Relaxed crystal structures

SrLaNi8B2 (P6/mmm), relaxed in r2SCAN:
{"group": "P6/mmm", "cell": {"a": 5.087, "c": 6.849}, "sites": [["Sr", "1a", 0, 0, 0], ["La", "1b", 0, 0, 0.5], ["Ni", "2d", "1/3", "2/3", 0.5], ["Ni", "6i", 0.5, 0, 0.2039], ["B", "2c", "1/3", "2/3", 0]]}

BaYPd8B2 (P6/mmm), relaxed in r2SCAN:
{"group": "P6/mmm", "cell": {"a": 5.49, "c": 7.627}, "sites": [["Ba", "1a", 0, 0, 0], ["Y", "1b", 0, 0, 0.5], ["Pd", "2c", "1/3", "2/3", 0], ["Pd", "6i", 0.5, 0, 0.3079], ["B", "2d", "1/3", "2/3", 0.5]]}

CaNi4B (P6/mmm), relaxed in r2SCAN:
{"group": "P6/mmm", "cell": {"a": 4.995, "c": 6.776}, "sites": [["Ca", "1a", 0, 0, 0], ["Ca", "1b", 0, 0, 0.5], ["Ni", "2c", "1/3", "2/3", 0], ["Ni", "6i", 0.5, 0, 0.2946], ["B", "2d", "1/3", "2/3", 0.5]]}

SrLaNi8B2 (P6/mmm), relaxed in PBEsol:
{"group": "P6/mmm", "cell": {"a": 5.046, "c": 6.828}, "sites": [["Sr", "1a", 0, 0, 0], ["La", "1b", 0, 0, 0.5], ["Ni", "2d", "1/3", "2/3", 0.5], ["Ni", "6i", 0.5, 0, 0.2052], ["B", "2c", "1/3", "2/3", 0]]}

CaNi4B (P6/mmm), relaxed in PBEsol:
{"group": "P6/mmm", "cell": {"a": 4.964, "c": 6.768}, "sites": [["Ca", "1a", 0, 0, 0], ["Ca", "1b", 0, 0, 0.5], ["Ni", "2c", "1/3", "2/3", 0], ["Ni", "6i", 0.5, 0, 0.2935], ["B", "2d", "1/3", "2/3", 0.5]]}

LaMgNi8B2 (P6/mmm), relaxed in r2SCAN:
{"group": "P6/mmm", "cell": {"a": 4.951, "c": 6.821}, "sites": [["La", "1a", 0, 0, 0], ["Mg", "1b", 0, 0, 0.5], ["Ni", "2c", "1/3", "2/3", 0], ["Ni", "6i", 0.5, 0, 0.3003], ["B", "2d", "1/3", "2/3", 0.5]]}

CeCo4B (P6/mmm), relaxed in r2SCAN:
{"group": "P6/mmm", "cell": {"a": 5.045, "c": 6.731}, "sites": [["Ce", "1a", 0, 0, 0], ["Ce", "1b", 0, 0, 0.5], ["Co", "2c", "1/3", "2/3", 0], ["Co", "6i", 0.5, 0, 0.2895], ["B", "2d", "1/3", "2/3", 0.5]]}

LaCo4B (P6/mmm), relaxed in r2SCAN:
{"group": "P6/mmm", "cell": {"a": 5.16, "c": 6.766}, "sites": [["La", "1a", 0, 0, 0], ["La", "1b", 0, 0, 0.5], ["Co", "2c", "1/3", "2/3", 0], ["Co", "6i", 0.5, 0, 0.2888], ["B", "2d", "1/3", "2/3", 0.5]]}

LuNi4B (P6/mmm), relaxed in r2SCAN:
{"group": "P6/mmm", "cell": {"a": 4.883, "c": 6.868}, "sites": [["Lu", "1a", 0, 0, 0], ["Lu", "1b", 0, 0, 0.5], ["Ni", "2c", "1/3", "2/3", 0], ["Ni", "6i", 0.5, 0, 0.2906], ["B", "2d", "1/3", "2/3", 0.5]]}

UCo4B (P6/mmm), relaxed in r2SCAN:
{"group": "P6/mmm", "cell": {"a": 4.927, "c": 6.821}, "sites": [["U", "1a", 0, 0, 0], ["U", "1b", 0, 0, 0.5], ["Co", "2c", "1/3", "2/3", 0], ["Co", "6i", 0.5, 0, 0.2904], ["B", "2d", "1/3", "2/3", 0.5]]}

CePt4B (P6/mmm), relaxed in r2SCAN:
{"group": "P6/mmm", "cell": {"a": 5.463, "c": 7.661}, "sites": [["Ce", "1a", 0, 0, 0], ["Ce", "1b", 0, 0, 0.5], ["Pt", "2c", "1/3", "2/3", 0], ["Pt", "6i", 0.5, 0, 0.3], ["B", "2d", "1/3", "2/3", 0.5]]}

ThNi4B (P6/mmm), relaxed in r2SCAN:
{"group": "P6/mmm", "cell": {"a": 5.005, "c": 7.031}, "sites": [["Th", "1a", 0, 0, 0], ["Th", "1b", 0, 0, 0.5], ["Ni", "2c", "1/3", "2/3", 0], ["Ni", "6i", 0.5, 0, 0.2911], ["B", "2d", "1/3", "2/3", 0.5]]}
